Relaxed structures from a DFT study of Sc on In's site at the I2 stacking fault on (0001) in InN (P63mc)

They can include metastable forms and reference structures, such as a clean host or a free molecule. Learned potentials proposed many of the starting structures, and made any amorphous part.

A guest at one site (In95N96Sc), relaxed in r2SCAN:
192
Lattice="10.6427 -6.1446 0 0 12.2892 0 -1.7738 -1.0241 22.9259" pbc="T T T"
N 8.87 -3.072 2.149
N 0 0.001 2.079
N 3.547 0.001 2.149
N 1.774 3.072 2.149
N 8.87 3.074 2.149
N 7.097 6.146 2.149
N 1.773 9.219 2.149
N 5.322 -3.072 2.15
N 7.095 0.001 2.151
N 5.321 3.073 2.15
N 0 6.147 2.15
N 3.548 6.146 2.151
In 8.88 -5.126 2.832
In 3.548 -2.047 2.841
In 7.097 -2.048 2.843
In 1.763 1.019 2.832
In 5.32 1.024 2.843
In 8.869 1.027 2.843
In 0 4.098 2.841
In 3.546 4.096 2.843
In 7.095 4.097 2.841
In 1.774 7.172 2.843
In 5.323 7.169 2.843
In 0 10.254 2.832
N 8.872 -5.121 5.002
N 3.548 -2.047 5.01
N 7.096 -2.047 5.011
N 1.771 1.024 5.002
N 5.321 1.025 5.011
N 8.869 1.026 5.011
N 0 4.097 5.01
N 3.548 4.097 5.011
N 7.096 4.098 5.01
N 1.774 7.17 5.011
N 5.322 7.17 5.011
N 0 10.246 5.002
In 5.321 -3.071 5.705
In 8.87 -3.073 5.701
In 0 0.001 5.705
In 3.546 0.002 5.702
In 7.096 0.001 5.705
In 1.774 3.072 5.702
In 5.322 3.074 5.705
In 8.871 3.075 5.702
In 0 6.145 5.705
In 3.548 6.146 5.705
In 7.098 6.147 5.701
In 1.773 9.22 5.702
N 5.321 -3.071 7.873
N 8.869 -3.072 7.871
N 0 0.001 7.873
N 3.547 0.002 7.871
N 7.095 0.002 7.873
N 1.774 3.073 7.871
N 5.322 3.074 7.873
N 8.87 3.074 7.871
N 0 6.146 7.873
N 3.548 6.146 7.873
N 7.096 6.147 7.87
N 1.773 9.219 7.871
In 8.869 -5.119 8.571
In 3.547 -2.046 8.569
In 7.096 -2.047 8.57
In 1.774 1.026 8.571
In 5.321 1.025 8.57
In 8.869 1.026 8.57
In 0 4.097 8.569
In 3.547 4.097 8.57
In 7.096 4.098 8.569
In 1.774 7.171 8.57
In 5.322 7.17 8.57
In 0 10.242 8.571
N 8.869 -5.119 10.745
N 3.547 -2.047 10.744
N 7.095 -2.047 10.745
N 1.774 1.025 10.745
N 5.321 1.025 10.745
N 8.869 1.026 10.745
N 0 4.097 10.744
N 3.547 4.097 10.745
N 7.095 4.098 10.743
N 1.774 7.17 10.745
N 5.321 7.17 10.744
N 0 10.242 10.745
In 7.095 -4.095 11.449
In 1.774 -1.023 11.449
In 5.321 -1.023 11.448
In 8.869 -1.023 11.449
In 0 2.049 11.449
In 3.548 2.049 11.449
In 7.095 2.05 11.448
In 1.773 5.122 11.448
In 5.321 5.121 11.448
In 8.869 5.122 11.448
In 0 8.194 11.449
In 3.547 8.194 11.449
N 7.095 -4.096 13.623
N 1.773 -1.023 13.623
N 5.321 -1.023 13.623
N 8.868 -1.023 13.624
N -0.001 2.049 13.623
N 3.547 2.049 13.624
N 7.095 2.049 13.623
N 1.773 5.121 13.623
N 5.321 5.121 13.623
N 8.868 5.121 13.622
N -0.001 8.194 13.623
N 3.547 8.194 13.624
In 5.321 -3.072 14.324
In 8.868 -3.072 14.325
In -0.001 0 14.325
In 3.546 0 14.324
In 7.094 0.001 14.324
In 1.773 3.073 14.324
In 5.321 3.073 14.325
In 8.868 3.074 14.324
In -0.001 6.146 14.324
In 3.547 6.145 14.324
In 7.095 6.145 14.324
In 1.773 9.218 14.325
N 5.322 -3.072 16.493
N 8.868 -3.073 16.494
N -0.002 0 16.492
N 3.546 0 16.493
N 7.094 0.002 16.492
N 1.772 3.072 16.493
N 5.321 3.073 16.494
N 8.868 3.074 16.492
N -0.001 6.146 16.493
N 3.548 6.144 16.492
N 7.095 6.144 16.492
N 1.772 9.218 16.494
In 7.095 -4.098 17.189
In 1.771 -1.023 17.189
In 5.321 -1.024 17.186
In 8.868 -1.023 17.186
In -0.001 2.047 17.189
In 3.547 2.049 17.186
In 7.096 2.05 17.189
In 1.773 5.121 17.186
In 5.322 5.122 17.189
In 8.868 5.121 17.193
In -0.002 8.195 17.189
In 3.547 8.193 17.186
N 7.094 -4.099 19.358
N 1.771 -1.022 19.358
N 5.321 -1.024 19.355
N 8.868 -1.024 19.354
N 0 2.046 19.358
N 3.547 2.049 19.354
N 7.097 2.05 19.358
N 1.773 5.121 19.355
N 5.323 5.123 19.358
N 8.868 5.121 19.36
N -0.003 8.195 19.358
N 3.547 8.193 19.354
In 5.321 -3.072 20.048
In 8.868 -3.072 20.048
In 3.547 0.001 20.048
In 7.095 0.001 20.049
In 1.773 3.072 20.048
In 5.321 3.073 20.048
In -0.001 6.145 20.048
In 3.547 6.145 20.048
In 1.773 9.217 20.048
In -0.001 0 20.063
In 8.868 3.073 20.063
In 7.095 6.145 20.063
N 5.324 -3.073 22.216
N 8.869 -3.071 22.216
N -0.041 -0.023 22.237
N 3.544 -0.001 22.216
N 7.095 0.005 22.217
N 1.77 3.071 22.216
N 5.321 3.073 22.216
N 8.869 3.12 22.237
N 0 6.149 22.216
N 3.551 6.143 22.216
N 7.136 6.122 22.237
N 1.774 9.217 22.216
In 3.547 -4.096 22.909
In 7.097 -4.105 22.906
In 1.765 -1.02 22.906
In 5.321 -1.023 22.91
In 8.869 -1.024 22.909
In -0.002 2.04 22.906
In 3.548 2.049 22.909
In 7.102 2.055 22.906
In 1.773 5.121 22.91
In 5.33 5.124 22.906
Sc 8.869 5.121 22.9
In -0.007 8.199 22.906
